Relaxed surfaces of Nb3GaSi (Cmmm)

Miller indices refer to the conventional cell with roughly a = 9.6 Å, b = 9.8 Å, c = 3.5 Å. A slab's termination, or an adsorbate's site, needn't be the most stable one. Unless it was free, the lattice is the bulk crystal's, which may come from another functional.

A (001) slab with CO added as an adsorbate (1 C, 6 Ga, 18 Nb, 1 O and 6 Si atoms), relaxed in RPBE with the first 20 atoms held:
32
Lattice="6.8961 0 0 -0.0899 6.8955 0 0 0 23.5873" pbc="T T F"
Si 6.012 0.872 6.035
Si 0.794 6.023 6.035
Ga 2.531 2.564 6.087
Ga 4.275 4.331 6.087
Nb 3.448 0 6.357
Nb -0.045 3.448 6.357
Nb 1.113 1.127 7.871
Nb 4.682 2.186 7.907
Nb 2.124 4.71 7.907
Nb 5.693 5.768 7.871
Nb 3.448 0 9.663
Si 6.02 0.865 9.663
Ga 2.534 2.568 9.663
Nb -0.045 3.448 9.663
Ga 4.272 4.328 9.663
Si 0.786 6.031 9.663
Nb 1.127 1.142 11.424
Nb 4.679 2.189 11.424
Nb 2.127 4.707 11.424
Nb 5.679 5.754 11.424
Nb 6.844 3.437 13.052
Si 5.979 0.783 13.189
Ga 2.597 2.538 13.225
Si 0.844 6.094 13.154
Nb 3.437 0.017 13.281
Ga 4.202 4.398 13.297
Nb 4.96 2.334 14.842
Nb 0.969 1.298 14.9
Nb 1.754 4.524 14.91
Nb 5.961 5.563 14.887
C 6.752 3.435 15.473
O 0.983 2.99 16.262

A (001) slab with CO added as an adsorbate (1 C, 6 Ga, 18 Nb, 1 O and 6 Si atoms), relaxed in RPBE with the first 20 atoms held:
32
Lattice="6.8961 0 0 -0.0899 6.8955 0 0 0 23.5873" pbc="T T F"
Si 6.012 0.872 6.035
Si 0.794 6.023 6.035
Ga 2.531 2.564 6.087
Ga 4.275 4.331 6.087
Nb 3.448 0 6.357
Nb -0.045 3.448 6.357
Nb 1.113 1.127 7.871
Nb 4.682 2.186 7.907
Nb 2.124 4.71 7.907
Nb 5.693 5.768 7.871
Nb 3.448 0 9.663
Si 6.02 0.865 9.663
Ga 2.534 2.568 9.663
Nb -0.045 3.448 9.663
Ga 4.272 4.328 9.663
Si 0.786 6.031 9.663
Nb 1.127 1.142 11.424
Nb 4.679 2.189 11.424
Nb 2.127 4.707 11.424
Nb 5.679 5.754 11.424
Si 6.018 0.876 13.069
Nb -0.013 3.463 13.214
Si 0.753 6.045 13.165
Nb 3.344 6.883 13.24
Ga 2.552 2.565 13.327
Ga 4.308 4.303 13.295
Nb 2.123 4.83 14.805
Nb 0.95 1.097 14.9
Nb 4.819 2.087 14.917
Nb 5.652 5.993 14.932
C 6.044 0.634 16.189
O 6.399 1.852 16.567

A (001) slab (6 Ga, 18 Nb and 6 Si atoms), relaxed in RPBE with the first 20 atoms held:
30
Lattice="6.8961 0 0 -0.0899 6.8955 0 0 0 23.5873" pbc="T T F"
Si 6.012 0.872 6.035
Si 0.794 6.023 6.035
Ga 2.531 2.564 6.087
Ga 4.275 4.331 6.087
Nb 3.448 0 6.357
Nb -0.045 3.448 6.357
Nb 1.113 1.127 7.871
Nb 4.682 2.186 7.907
Nb 2.124 4.71 7.907
Nb 5.693 5.768 7.871
Nb 3.448 0 9.663
Si 6.02 0.865 9.663
Ga 2.534 2.568 9.663
Nb -0.045 3.448 9.663
Ga 4.272 4.328 9.663
Si 0.786 6.031 9.663
Nb 1.127 1.142 11.424
Nb 4.679 2.189 11.424
Nb 2.127 4.707 11.424
Nb 5.679 5.754 11.424
Si 6.025 0.86 13.106
Si 0.782 6.036 13.106
Nb 3.448 0 13.255
Ga 2.538 2.572 13.311
Nb -0.045 3.448 13.256
Ga 4.268 4.324 13.312
Nb 1.016 1.029 14.831
Nb 4.778 2.089 14.84
Nb 2.026 4.806 14.84
Nb 5.791 5.867 14.832
